Relaxed structures from a DFT study of an adlayer of CO on Co/Si-terminated CoSi(100)

They can include metastable forms and reference structures, such as a clean host or a free molecule. Learned potentials proposed many of the starting structures, and made any amorphous part.

A slab (C12Co48O12Si48), relaxed in rev-vdW-DF2 with the first 48 atoms held:
120
Lattice="12.4992 0 0 -3.1248 9.3744 0 0 0 25" pbc="T T F"
Co 0 2.219 6
Co 6.25 2.219 6
Co 3.125 5.344 6
Co 9.374 5.344 6
Co 0 8.469 6
Co 6.25 8.469 6
Si 0.983 0 6.055
Si 7.232 0 6.055
Si 4.107 3.125 6.055
Si 10.357 3.125 6.055
Si 0.983 6.25 6.055
Si 7.232 6.25 6.055
Si 4.687 0.58 6.874
Si 10.937 0.58 6.874
Co 2.468 1.562 6.929
Co 8.718 1.562 6.929
Si 1.562 3.704 6.874
Si 7.812 3.704 6.874
Co -0.657 4.687 6.929
Co 5.593 4.687 6.929
Si -1.562 6.829 6.874
Si 4.687 6.829 6.874
Co 2.468 7.812 6.929
Co 8.718 7.812 6.929
Co 4.687 2.468 8.21
Co 10.937 2.468 8.21
Co 1.562 5.593 8.21
Co 7.812 5.593 8.21
Co -1.562 8.718 8.21
Co 4.687 8.718 8.21
Si 0.58 1.562 8.264
Si 6.829 1.562 8.264
Si 3.704 4.687 8.264
Si 9.954 4.687 8.264
Si 0.58 7.812 8.264
Si 6.829 7.812 8.264
Co 5.344 0 9.139
Co 11.594 0 9.139
Si 3.125 0.983 9.084
Si 9.374 0.983 9.084
Co 2.219 3.125 9.139
Co 8.469 3.125 9.139
Si 0 4.107 9.084
Si 6.25 4.107 9.084
Co -0.906 6.25 9.139
Co 5.344 6.25 9.139
Si 3.125 7.232 9.084
Si 9.374 7.232 9.084
Co 3.137 5.334 10.413
Co 9.387 5.334 10.413
Co 0.02 8.482 10.426
Co 6.27 8.482 10.426
Si 0.987 0.008 10.491
Si 7.237 0.008 10.491
Co -0.025 2.203 10.462
Co 6.224 2.203 10.462
Si 4.103 3.11 10.5
Si 10.352 3.11 10.5
Si 0.994 6.272 10.459
Si 7.243 6.272 10.459
Si 4.707 0.594 11.311
Si 10.956 0.594 11.311
Si 1.569 3.693 11.273
Si 7.819 3.693 11.273
Co -0.681 4.676 11.34
Co 5.569 4.676 11.34
Si -1.548 6.814 11.264
Si 4.702 6.814 11.264
Co 2.504 1.568 11.38
Co 8.753 1.568 11.38
Co 2.465 7.819 11.356
Co 8.714 7.819 11.356
Co 1.597 5.592 12.553
Co 7.847 5.592 12.553
Co -1.553 8.651 12.594
Co 4.696 8.651 12.594
Si 0.61 1.471 12.799
Si 6.859 1.471 12.799
Si 3.685 4.69 12.788
Si 9.934 4.69 12.788
Si 0.583 7.758 12.815
Si 6.833 7.758 12.815
Co 4.695 2.462 12.957
Co 10.945 2.462 12.957
Si 0.107 4.113 13.391
Si 6.357 4.113 13.391
Si 3.123 0.79 13.497
Si 9.372 0.79 13.497
Co -0.892 6.138 13.548
Co 5.358 6.138 13.548
Si 3.195 7.13 13.5
Si 9.444 7.13 13.5
Co 2.221 9.262 13.544
Co 8.471 9.262 13.544
Co 2.13 3.049 13.558
Co 8.38 3.049 13.558
C 4.774 2.734 14.683
C 11.023 2.734 14.683
C 2.61 0.331 15.247
C 8.86 0.331 15.247
C 2.566 6.503 15.171
C 8.815 6.503 15.172
C 1.929 3.139 15.304
C 8.178 3.139 15.304
C -0.792 6.175 15.291
C 5.457 6.175 15.291
C 2.382 9.312 15.289
C 8.632 9.312 15.289
O 4.84 2.842 15.839
O 11.089 2.842 15.839
O 2.234 6.155 16.213
O 8.484 6.155 16.213
O 2.309 0.011 16.307
O 8.559 0.011 16.307
O 1.733 3.203 16.442
O 7.982 3.203 16.442
O -0.75 6.192 16.448
O 5.5 6.192 16.448
O 2.474 9.351 16.442
O 8.724 9.351 16.442

A slab (C12Co48O12Si48), relaxed in rev-vdW-DF2 with the first 48 atoms held:
120
Lattice="12.4992 0 0 -3.1248 9.3744 0 0 0 25" pbc="T T F"
Co 0 2.219 6
Co 6.25 2.219 6
Co 3.125 5.344 6
Co 9.374 5.344 6
Co 0 8.469 6
Co 6.25 8.469 6
Si 0.983 0 6.055
Si 7.232 0 6.055
Si 4.107 3.125 6.055
Si 10.357 3.125 6.055
Si 0.983 6.25 6.055
Si 7.232 6.25 6.055
Si 4.687 0.58 6.874
Si 10.937 0.58 6.874
Co 2.468 1.562 6.929
Co 8.718 1.562 6.929
Si 1.562 3.704 6.874
Si 7.812 3.704 6.874
Co -0.657 4.687 6.929
Co 5.593 4.687 6.929
Si -1.562 6.829 6.874
Si 4.687 6.829 6.874
Co 2.468 7.812 6.929
Co 8.718 7.812 6.929
Co 4.687 2.468 8.21
Co 10.937 2.468 8.21
Co 1.562 5.593 8.21
Co 7.812 5.593 8.21
Co -1.562 8.718 8.21
Co 4.687 8.718 8.21
Si 0.58 1.562 8.264
Si 6.829 1.562 8.264
Si 3.704 4.687 8.264
Si 9.954 4.687 8.264
Si 0.58 7.812 8.264
Si 6.829 7.812 8.264
Co 5.344 0 9.139
Co 11.594 0 9.139
Si 3.125 0.983 9.084
Si 9.374 0.983 9.084
Co 2.219 3.125 9.139
Co 8.469 3.125 9.139
Si 0 4.107 9.084
Si 6.25 4.107 9.084
Co -0.906 6.25 9.139
Co 5.344 6.25 9.139
Si 3.125 7.232 9.084
Si 9.374 7.232 9.084
Co -0.026 2.205 10.447
Co 6.236 2.217 10.428
Co 3.119 5.344 10.422
Co 9.359 5.341 10.428
Co -0.012 8.467 10.428
Co 6.241 8.476 10.432
Si 7.232 0.011 10.495
Si 4.107 3.128 10.495
Si 10.353 3.121 10.489
Si 0.985 6.263 10.483
Si 7.232 6.254 10.496
Si -2.142 9.37 10.501
Si 4.68 0.581 11.282
Si 10.95 0.594 11.293
Si 1.567 3.711 11.26
Si 7.807 3.706 11.283
Co -0.66 4.676 11.314
Si -1.562 6.827 11.284
Si 4.688 6.83 11.274
Co 2.485 7.805 11.348
Co 2.482 1.553 11.356
Co 8.766 1.559 11.363
Co 5.61 4.676 11.353
Co 8.738 7.797 11.361
Si 0.628 1.512 12.748
Si 6.853 1.536 12.736
Co 4.734 2.452 12.708
Si 3.738 4.662 12.746
Si 9.977 4.682 12.747
Co 1.636 5.589 12.666
Co 7.864 5.573 12.713
Si 6.863 7.775 12.739
Co -1.505 8.68 12.722
Co 4.734 8.695 12.697
Si 0.617 7.779 12.753
Co 11.026 2.529 12.903
Si 0.141 4.12 13.389
Si 3.243 1.001 13.52
Si 9.46 0.952 13.481
Co 8.434 3.044 13.487
Co 2.179 3.063 13.488
Si 6.356 4.126 13.516
Co -0.897 6.133 13.497
Co 5.329 6.179 13.476
Si 3.24 7.241 13.503
Si 9.499 7.233 13.52
Co 2.208 9.3 13.475
Co 8.452 9.306 13.479
C 11.147 2.724 14.649
C 5.231 3.019 14.574
C 8.378 6.141 14.589
C 2.154 6.167 14.605
C 5.231 9.241 14.575
C -0.975 9.254 14.586
C 8.27 2.941 15.24
C 2.083 2.961 15.248
C 5.239 6.089 15.234
C 2.128 9.225 15.234
C 8.377 9.184 15.24
C -0.984 6.044 15.253
O 4.989 2.719 15.69
O 1.904 5.835 15.705
O 8.141 5.831 15.703
O -1.201 8.932 15.7
O 5.017 8.945 15.696
O 11.217 2.787 15.805
O 8.118 2.826 16.376
O 1.972 2.851 16.388
O -1.091 5.955 16.396
O 5.135 5.988 16.376
O 2.032 9.132 16.377
O 8.276 9.089 16.383

A slab (C12Co48O12Si48), relaxed in rev-vdW-DF2 with the first 48 atoms held:
120
Lattice="12.4992 0 0 -3.1248 9.3744 0 0 0 25" pbc="T T F"
Co 0 2.219 6
Co 6.25 2.219 6
Co 3.125 5.344 6
Co 9.374 5.344 6
Co 0 8.469 6
Co 6.25 8.469 6
Si 0.983 0 6.055
Si 7.232 0 6.055
Si 4.107 3.125 6.055
Si 10.357 3.125 6.055
Si 0.983 6.25 6.055
Si 7.232 6.25 6.055
Si 4.687 0.58 6.874
Si 10.937 0.58 6.874
Co 2.468 1.562 6.929
Co 8.718 1.562 6.929
Si 1.562 3.704 6.874
Si 7.812 3.704 6.874
Co -0.657 4.687 6.929
Co 5.593 4.687 6.929
Si -1.562 6.829 6.874
Si 4.687 6.829 6.874
Co 2.468 7.812 6.929
Co 8.718 7.812 6.929
Co 4.687 2.468 8.21
Co 10.937 2.468 8.21
Co 1.562 5.593 8.21
Co 7.812 5.593 8.21
Co -1.562 8.718 8.21
Co 4.687 8.718 8.21
Si 0.58 1.562 8.264
Si 6.829 1.562 8.264
Si 3.704 4.687 8.264
Si 9.954 4.687 8.264
Si 0.58 7.812 8.264
Si 6.829 7.812 8.264
Co 5.344 0 9.139
Co 11.594 0 9.139
Si 3.125 0.983 9.084
Si 9.374 0.983 9.084
Co 2.219 3.125 9.139
Co 8.469 3.125 9.139
Si 0 4.107 9.084
Si 6.25 4.107 9.084
Co -0.906 6.25 9.139
Co 5.344 6.25 9.139
Si 3.125 7.232 9.084
Si 9.374 7.232 9.084
Co 6.257 2.225 10.422
Co 3.144 5.346 10.409
Co 9.381 5.339 10.425
Co 0.012 8.473 10.421
Co 6.27 8.482 10.426
Si 7.239 0.018 10.484
Co -0.024 2.205 10.464
Si 4.111 3.131 10.486
Si 10.351 3.112 10.508
Si 0.994 6.271 10.465
Si 7.235 6.256 10.486
Si -2.143 9.371 10.498
Si 4.699 0.571 11.279
Si 10.955 0.588 11.312
Si 1.577 3.698 11.265
Si 7.82 3.687 11.291
Co -0.674 4.675 11.348
Si -1.544 6.815 11.275
Si 4.7 6.816 11.274
Co 2.459 1.562 11.36
Co 8.748 1.564 11.382
Co 5.579 4.686 11.366
Co 2.46 7.823 11.358
Co 8.714 7.808 11.368
Co 4.686 2.425 12.598
Co 1.619 5.588 12.552
Co 7.815 5.556 12.597
Co -1.537 8.653 12.615
Co 4.691 8.671 12.578
Si 0.636 1.457 12.82
Si 6.821 1.532 12.815
Si 3.716 4.647 12.827
Si 9.931 4.687 12.801
Si 0.594 7.774 12.84
Si 6.829 7.758 12.813
Co 10.984 2.449 12.936
Si 0.144 4.106 13.392
Si 9.369 0.801 13.495
Si 3.2 0.89 13.514
Co 2.19 3.036 13.54
Si 6.291 4.018 13.506
Co -0.881 6.127 13.549
Co 5.352 6.166 13.544
Si 3.196 7.14 13.502
Si 9.449 7.121 13.506
Co 2.236 9.284 13.544
Co 8.47 9.254 13.547
Co 8.421 3.047 13.563
C 11.124 2.705 14.664
C 5.5 3.458 15.126
C 2.57 0.259 15.177
C 8.829 0.371 15.245
C 8.82 6.503 15.177
C 2.561 6.572 15.192
C 5.479 0.077 15.277
C 2.107 3.139 15.285
C 8.36 3.177 15.312
C -0.79 6.12 15.294
C 5.47 6.344 15.276
C 8.59 9.283 15.295
O 11.223 2.802 15.818
O 5.058 3.173 16.15
O 8.486 6.162 16.222
O 2.221 6.265 16.244
O -0.881 9.255 16.213
O 8.505 0.106 16.313
O 5.541 0.189 16.429
O 2.01 3.208 16.436
O -0.754 6.101 16.45
O 5.532 6.464 16.427
O 8.274 3.263 16.464
O 8.657 9.31 16.45

A slab (C14Co48O14Si48), relaxed in rev-vdW-DF2 with the first 48 atoms held:
124
Lattice="12.4992 0 0 -3.1248 9.3744 0 0 0 25" pbc="T T F"
Co 0 2.219 6
Co 6.25 2.219 6
Co 3.125 5.344 6
Co 9.374 5.344 6
Co 0 8.469 6
Co 6.25 8.469 6
Si 0.983 0 6.055
Si 7.232 0 6.055
Si 4.107 3.125 6.055
Si 10.357 3.125 6.055
Si 0.983 6.25 6.055
Si 7.232 6.25 6.055
Si 4.687 0.58 6.874
Si 10.937 0.58 6.874
Co 2.468 1.562 6.929
Co 8.718 1.562 6.929
Si 1.562 3.704 6.874
Si 7.812 3.704 6.874
Co -0.657 4.687 6.929
Co 5.593 4.687 6.929
Si -1.562 6.829 6.874
Si 4.687 6.829 6.874
Co 2.468 7.812 6.929
Co 8.718 7.812 6.929
Co 4.687 2.468 8.21
Co 10.937 2.468 8.21
Co 1.562 5.593 8.21
Co 7.812 5.593 8.21
Co -1.562 8.718 8.21
Co 4.687 8.718 8.21
Si 0.58 1.562 8.264
Si 6.829 1.562 8.264
Si 3.704 4.687 8.264
Si 9.954 4.687 8.264
Si 0.58 7.812 8.264
Si 6.829 7.812 8.264
Co 5.344 0 9.139
Co 11.594 0 9.139
Si 3.125 0.983 9.084
Si 9.374 0.983 9.084
Co 2.219 3.125 9.139
Co 8.469 3.125 9.139
Si 0 4.107 9.084
Si 6.25 4.107 9.084
Co -0.906 6.25 9.139
Co 5.344 6.25 9.139
Si 3.125 7.232 9.084
Si 9.374 7.232 9.084
Co 0.015 2.214 10.412
Co 6.265 2.214 10.412
Si 4.117 3.152 10.443
Si 10.367 3.152 10.443
Co -0.008 8.459 10.44
Co 6.241 8.459 10.44
Co 3.117 5.347 10.456
Co 9.366 5.347 10.456
Si 0.988 6.258 10.501
Si 7.237 6.259 10.501
Si -2.144 9.368 10.495
Si 4.105 9.368 10.495
Si 4.684 0.569 11.263
Si 10.934 0.569 11.264
Si 1.577 3.72 11.272
Si 7.827 3.72 11.271
Co -0.61 4.713 11.341
Co 5.639 4.714 11.341
Si -1.554 6.84 11.284
Si 4.695 6.84 11.284
Co 2.458 1.555 11.351
Co 8.708 1.555 11.351
Co 2.457 7.814 11.421
Co 8.706 7.814 11.421
Co 4.686 2.463 12.516
Co 10.935 2.463 12.517
Si 0.557 1.562 12.728
Si 6.806 1.562 12.727
Co -1.555 8.686 12.724
Co 4.695 8.686 12.723
Si 3.761 4.604 12.75
Si 10.01 4.604 12.751
Si 0.586 7.795 12.773
Si 6.836 7.795 12.773
Co 1.588 5.52 12.876
Co 7.837 5.521 12.876
Si 3.196 0.996 13.463
Si 9.445 0.996 13.462
Co 2.196 3.034 13.504
Co 8.445 3.034 13.503
Si -0.04 3.906 13.475
Si 6.21 3.906 13.475
Co -0.933 6.162 13.533
Co 5.316 6.163 13.533
Si 3.246 7.114 13.486
Si 9.496 7.113 13.486
Co 5.293 0.057 13.671
Co 11.542 0.057 13.671
C 1.746 5.449 14.621
C 7.991 5.452 14.622
C -1.083 9.326 14.568
C 5.167 9.328 14.568
C 2.431 7.976 14.974
C 8.686 7.976 14.975
C 5.195 0.877 15.21
C 11.436 0.875 15.21
C 2.326 2.786 15.242
C 8.574 2.788 15.242
C -0.49 3.791 15.315
C 5.755 3.794 15.313
C -1.028 6.374 15.281
C 5.218 6.376 15.281
O -1.299 9.127 15.712
O 4.949 9.128 15.711
O 1.813 5.38 15.78
O 8.056 5.383 15.78
O 2.261 7.855 16.139
O 8.521 7.857 16.141
O 5.059 1.241 16.294
O 11.294 1.24 16.293
O 2.382 2.607 16.381
O 8.629 2.61 16.381
O -0.78 3.784 16.421
O 5.461 3.788 16.418
O -1.136 6.52 16.419
O 5.109 6.522 16.418

A slab (C14Co48O14Si48), relaxed in rev-vdW-DF2 with the first 48 atoms held:
124
Lattice="12.4992 0 0 -3.1248 9.3744 0 0 0 25" pbc="T T F"
Co 0 2.219 6
Co 6.25 2.219 6
Co 3.125 5.344 6
Co 9.374 5.344 6
Co 0 8.469 6
Co 6.25 8.469 6
Si 0.983 0 6.055
Si 7.232 0 6.055
Si 4.107 3.125 6.055
Si 10.357 3.125 6.055
Si 0.983 6.25 6.055
Si 7.232 6.25 6.055
Si 4.687 0.58 6.874
Si 10.937 0.58 6.874
Co 2.468 1.562 6.929
Co 8.718 1.562 6.929
Si 1.562 3.704 6.874
Si 7.812 3.704 6.874
Co -0.657 4.687 6.929
Co 5.593 4.687 6.929
Si -1.562 6.829 6.874
Si 4.687 6.829 6.874
Co 2.468 7.812 6.929
Co 8.718 7.812 6.929
Co 4.687 2.468 8.21
Co 10.937 2.468 8.21
Co 1.562 5.593 8.21
Co 7.812 5.593 8.21
Co -1.562 8.718 8.21
Co 4.687 8.718 8.21
Si 0.58 1.562 8.264
Si 6.829 1.562 8.264
Si 3.704 4.687 8.264
Si 9.954 4.687 8.264
Si 0.58 7.812 8.264
Si 6.829 7.812 8.264
Co 5.344 0 9.139
Co 11.594 0 9.139
Si 3.125 0.983 9.084
Si 9.374 0.983 9.084
Co 2.219 3.125 9.139
Co 8.469 3.125 9.139
Si 0 4.107 9.084
Si 6.25 4.107 9.084
Co -0.906 6.25 9.139
Co 5.344 6.25 9.139
Si 3.125 7.232 9.084
Si 9.374 7.232 9.084
Co 0.017 2.21 10.418
Co 6.266 2.21 10.418
Co 3.137 5.347 10.423
Co 9.387 5.346 10.423
Si 0.988 0.004 10.505
Si 7.237 0.004 10.505
Si 4.111 3.13 10.464
Si 10.361 3.13 10.464
Si 0.987 6.266 10.472
Si 7.237 6.267 10.472
Co -0.011 8.466 10.461
Co 6.239 8.466 10.461
Si 4.698 0.581 11.272
Si 10.948 0.581 11.272
Si 1.563 3.696 11.262
Si 7.813 3.696 11.262
Co -0.664 4.69 11.329
Co 5.585 4.69 11.329
Si -1.54 6.839 11.281
Si 4.71 6.839 11.281
Co 2.436 1.567 11.436
Co 8.685 1.567 11.437
Co 2.508 7.83 11.372
Co 8.757 7.83 11.372
Co 4.688 2.465 12.567
Co 10.937 2.465 12.568
Co 1.536 5.533 12.562
Co 7.786 5.534 12.562
Si 3.704 4.642 12.741
Si 9.953 4.641 12.742
Si 0.547 1.599 12.783
Si 6.797 1.598 12.783
Si 0.622 7.716 12.778
Si 6.872 7.717 12.779
Co -1.555 8.643 12.885
Co 4.694 8.643 12.886
Si 3.243 0.891 13.483
Si 9.493 0.891 13.483
Si -0.001 3.997 13.519
Si 6.248 3.997 13.518
Co -0.924 6.112 13.529
Co 5.327 6.113 13.529
Si 3.108 6.995 13.46
Si 9.357 6.996 13.46
Co 2.182 9.332 13.537
Co 8.433 9.333 13.537
Co 2.224 3.18 13.714
Co 8.472 3.18 13.714
C -1.494 8.696 14.635
C 4.751 8.696 14.636
C 2.498 1.768 15.01
C 8.749 1.768 15.01
C 2.613 4.074 15.154
C 8.851 4.075 15.156
C 2.423 7.036 15.209
C 8.678 7.043 15.211
C 5.183 0.257 15.264
C 11.437 0.263 15.263
C -0.284 3.4 15.308
C 5.956 3.397 15.304
C -0.809 6.058 15.278
C 5.449 6.06 15.277
O -1.482 8.625 15.795
O 4.762 8.626 15.796
O 2.401 1.678 16.19
O 8.652 1.678 16.19
O 2.895 4.513 16.185
O 9.125 4.515 16.188
O 1.977 7.013 16.268
O 8.237 7.024 16.272
O 5.047 0.45 16.394
O 11.304 0.46 16.393
O -0.372 3.045 16.392
O 5.861 3.04 16.388
O -0.733 6.023 16.43
O 5.533 6.027 16.429

A slab (C14Co48O14Si48), relaxed in rev-vdW-DF2 with the first 48 atoms held:
124
Lattice="12.4992 0 0 -3.1248 9.3744 0 0 0 25" pbc="T T F"
Co 0 2.219 6
Co 6.25 2.219 6
Co 3.125 5.344 6
Co 9.374 5.344 6
Co 0 8.469 6
Co 6.25 8.469 6
Si 0.983 0 6.055
Si 7.232 0 6.055
Si 4.107 3.125 6.055
Si 10.357 3.125 6.055
Si 0.983 6.25 6.055
Si 7.232 6.25 6.055
Si 4.687 0.58 6.874
Si 10.937 0.58 6.874
Co 2.468 1.562 6.929
Co 8.718 1.562 6.929
Si 1.562 3.704 6.874
Si 7.812 3.704 6.874
Co -0.657 4.687 6.929
Co 5.593 4.687 6.929
Si -1.562 6.829 6.874
Si 4.687 6.829 6.874
Co 2.468 7.812 6.929
Co 8.718 7.812 6.929
Co 4.687 2.468 8.21
Co 10.937 2.468 8.21
Co 1.562 5.593 8.21
Co 7.812 5.593 8.21
Co -1.562 8.718 8.21
Co 4.687 8.718 8.21
Si 0.58 1.562 8.264
Si 6.829 1.562 8.264
Si 3.704 4.687 8.264
Si 9.954 4.687 8.264
Si 0.58 7.812 8.264
Si 6.829 7.812 8.264
Co 5.344 0 9.139
Co 11.594 0 9.139
Si 3.125 0.983 9.084
Si 9.374 0.983 9.084
Co 2.219 3.125 9.139
Co 8.469 3.125 9.139
Si 0 4.107 9.084
Si 6.25 4.107 9.084
Co -0.906 6.25 9.139
Co 5.344 6.25 9.139
Si 3.125 7.232 9.084
Si 9.374 7.232 9.084
Co 0.009 2.206 10.413
Co 6.265 2.205 10.414
Si 10.365 3.145 10.442
Si 4.118 3.156 10.433
Co 9.374 5.35 10.449
Co 6.245 8.46 10.446
Co 3.115 5.346 10.461
Si 0.993 6.258 10.502
Si 7.239 6.264 10.497
Co -0.015 8.453 10.468
Si -2.147 9.362 10.483
Si 4.11 9.371 10.505
Si 4.698 0.571 11.252
Si 10.925 0.566 11.279
Co 2.444 1.557 11.312
Si 1.578 3.718 11.275
Si 7.81 3.712 11.258
Co -0.585 4.709 11.331
Co 5.624 4.714 11.322
Si 4.696 6.84 11.285
Si -1.541 6.852 11.299
Co 8.688 1.572 11.402
Co 2.457 7.814 11.444
Co 8.748 7.824 11.405
Co 4.685 2.471 12.509
Co 10.918 2.471 12.526
Si 0.532 1.571 12.72
Si 10.038 4.619 12.684
Co 4.697 8.676 12.739
Si 6.791 1.583 12.754
Si 3.743 4.596 12.753
Co 7.841 5.449 12.772
Si 0.597 7.765 12.794
Si 6.85 7.752 12.773
Co 1.592 5.498 12.924
Co -1.545 8.748 12.878
Si 3.204 0.981 13.351
Si 9.457 0.987 13.492
Co 2.191 2.972 13.525
Si -0.038 3.901 13.475
Si 6.138 3.945 13.502
Co 5.329 6.133 13.526
Co -0.944 6.173 13.537
Si 9.434 7.037 13.46
Si 3.259 7.098 13.507
Co 8.435 3.13 13.632
Co 5.256 0.06 13.708
Co 11.522 0.065 13.693
C 8.304 4.846 14.525
C -1.437 9.043 14.613
C 5.171 9.252 14.552
C 1.736 5.431 14.668
C 8.418 7.838 14.866
C 2.464 7.967 15.002
C 11.617 0.794 15.287
C 5.064 0.856 15.254
C 8.644 2.499 15.271
C 2.26 2.739 15.265
C -0.643 3.772 15.26
C 5.283 6.28 15.282
C -1.004 6.358 15.296
C 5.928 3.679 15.385
O 8.446 5.152 15.658
O 4.996 8.989 15.691
O 1.787 5.356 15.825
O -1.333 9.153 15.765
O 8.026 7.644 15.969
O 2.316 7.845 16.17
O 4.841 1.214 16.327
O -1.074 3.726 16.321
O 11.624 1.115 16.391
O 8.74 2.264 16.396
O 2.258 2.595 16.41
O 5.19 6.359 16.427
O -1.095 6.51 16.434
O 5.846 3.641 16.523

A slab (C14Co48O14Si48), relaxed in rev-vdW-DF2 with the first 48 atoms held:
124
Lattice="12.4992 0 0 -3.1248 9.3744 0 0 0 25" pbc="T T F"
Co 0 2.219 6
Co 6.25 2.219 6
Co 3.125 5.344 6
Co 9.374 5.344 6
Co 0 8.469 6
Co 6.25 8.469 6
Si 0.983 0 6.055
Si 7.232 0 6.055
Si 4.107 3.125 6.055
Si 10.357 3.125 6.055
Si 0.983 6.25 6.055
Si 7.232 6.25 6.055
Si 4.687 0.58 6.874
Si 10.937 0.58 6.874
Co 2.468 1.562 6.929
Co 8.718 1.562 6.929
Si 1.562 3.704 6.874
Si 7.812 3.704 6.874
Co -0.657 4.687 6.929
Co 5.593 4.687 6.929
Si -1.562 6.829 6.874
Si 4.687 6.829 6.874
Co 2.468 7.812 6.929
Co 8.718 7.812 6.929
Co 4.687 2.468 8.21
Co 10.937 2.468 8.21
Co 1.562 5.593 8.21
Co 7.812 5.593 8.21
Co -1.562 8.718 8.21
Co 4.687 8.718 8.21
Si 0.58 1.562 8.264
Si 6.829 1.562 8.264
Si 3.704 4.687 8.264
Si 9.954 4.687 8.264
Si 0.58 7.812 8.264
Si 6.829 7.812 8.264
Co 5.344 0 9.139
Co 11.594 0 9.139
Si 3.125 0.983 9.084
Si 9.374 0.983 9.084
Co 2.219 3.125 9.139
Co 8.469 3.125 9.139
Si 0 4.107 9.084
Si 6.25 4.107 9.084
Co -0.906 6.25 9.139
Co 5.344 6.25 9.139
Si 3.125 7.232 9.084
Si 9.374 7.232 9.084
Co 6.28 2.218 10.408
Si 4.122 3.164 10.437
Co 3.135 5.341 10.421
Co 6.277 8.48 10.44
Si 7.248 0.011 10.461
Co -0.022 2.197 10.454
Si 10.354 3.105 10.508
Co 9.346 5.338 10.456
Si 0.985 6.243 10.482
Si 7.232 6.261 10.499
Co -0.025 8.45 10.452
Si -2.157 9.358 10.502
Si 4.697 0.56 11.234
Si 10.944 0.619 11.335
Co 2.449 1.548 11.322
Si 1.576 3.691 11.268
Si 7.817 3.698 11.301
Co -0.64 4.67 11.341
Si 4.696 6.817 11.27
Si -1.555 6.854 11.283
Co 2.46 7.812 11.341
Co 8.741 1.573 11.386
Co 5.631 4.714 11.36
Co 8.716 7.816 11.438
Co 4.712 2.454 12.488
Co 1.572 5.528 12.613
Co 4.652 8.672 12.566
Si 6.794 1.481 12.733
Si 9.979 4.717 12.651
Si 0.559 1.628 12.755
Si 3.696 4.675 12.785
Si 0.644 7.703 12.787
Si 6.797 7.803 12.772
Co 10.899 2.599 12.89
Co 7.825 5.469 12.939
Co -1.48 8.73 12.856
Si 3.287 0.961 13.355
Si 9.302 0.739 13.514
Co 2.288 2.982 13.52
Si 6.143 3.926 13.455
Co -0.932 6.148 13.514
Si 3.155 7.137 13.502
Si 9.462 7.114 13.488
Co 2.196 9.29 13.521
Si 0.14 4.039 13.6
Co 5.296 6.227 13.565
Co 11.545 0.114 13.704
Co 8.392 2.908 13.693
C 10.141 3.098 14.522
C -1.224 8.989 14.589
C 7.995 5.367 14.683
C 8.633 7.981 14.974
C 11.941 0.946 15.19
C 2.54 2.697 15.227
C 5.449 3.883 15.194
C 2.44 6.652 15.18
C 5.344 0.128 15.261
C 9.133 0.256 15.35
C 7.815 2.591 15.315
C -1.153 6.221 15.256
C 5.316 6.537 15.293
O 10.402 3.392 15.65
C 0.205 3.975 15.572
O -1.087 9.033 15.744
O 8.074 5.308 15.839
O 8.431 7.856 16.137
O -0.324 1.399 16.225
O 2.045 6.423 16.235
O 2.724 2.454 16.345
O 5.041 3.826 16.268
O 5.327 0.267 16.409
O 7.515 2.371 16.407
O -1.37 6.318 16.387
O 5.258 6.726 16.433
O 6.007 9.344 16.457
O 0.486 4.176 16.658
